Relaxed structures from a DFT study of gaseous Ti(OtBu); name: (tert-butoxo)titanium

They can include metastable forms and fragments. An ion may have rearranged or come apart. Learned potentials proposed many of the starting structures.

The neutral form of Ti(OtBu) (4 C, 9 H, 1 O and 1 Ti atoms, doublet), relaxed in ωB97X-D3(BJ):
15
pbc="F F F"
Ti -0.255 2.562 -2.08
C -0.663 0.513 1.236
C -0.01 0.103 -0.085
C -0.738 -1.084 -0.716
C 1.477 -0.199 0.105
O -0.117 1.205 -0.982
H -0.607 -0.307 1.97
H -1.722 0.767 1.074
H -0.154 1.394 1.655
H -0.685 -1.968 -0.061
H -0.282 -1.338 -1.686
H -1.797 -0.834 -0.884
H 1.941 -0.449 -0.861
H 1.618 -1.047 0.794
H 1.993 0.68 0.521

The cation of Ti(OtBu) (4 C, 9 H, 1 O and 1 Ti atoms, charge +1, triplet), relaxed in ωB97X-D3(BJ):
15
pbc="F F F"
Ti 1.013 -0.895 2.299
C 0.951 0.742 -0.97
C 0.066 0.216 0.155
C -1.368 0.72 0.047
C 0.097 -1.336 0.191
O 0.617 0.627 1.419
H 0.561 0.439 -1.953
H 1.983 0.372 -0.87
H 0.976 1.841 -0.929
H -1.988 0.333 0.871
H -1.823 0.417 -0.908
H -1.373 1.818 0.102
H 1.14 -1.741 0.264
H -0.551 -1.757 1.005
H -0.301 -1.795 -0.724

The anion of Ti(OtBu) (4 C, 9 H, 1 O and 1 Ti atoms, charge -1, triplet), relaxed in ωB97X-D3(BJ):
15
pbc="F F F"
Ti 2.261 -1.311 2.091
C -1.073 0.095 0.986
C 0.171 0.015 0.083
C 0.358 1.353 -0.653
C -0.01 -1.116 -0.945
O 1.304 -0.226 0.856
H -1.989 0.312 0.407
H -1.208 -0.86 1.52
H -0.932 0.886 1.74
H -0.511 1.602 -1.287
H 0.505 2.161 0.082
H 1.258 1.304 -1.287
H -0.138 -2.078 -0.423
H -0.887 -0.945 -1.596
H 0.891 -1.191 -1.575
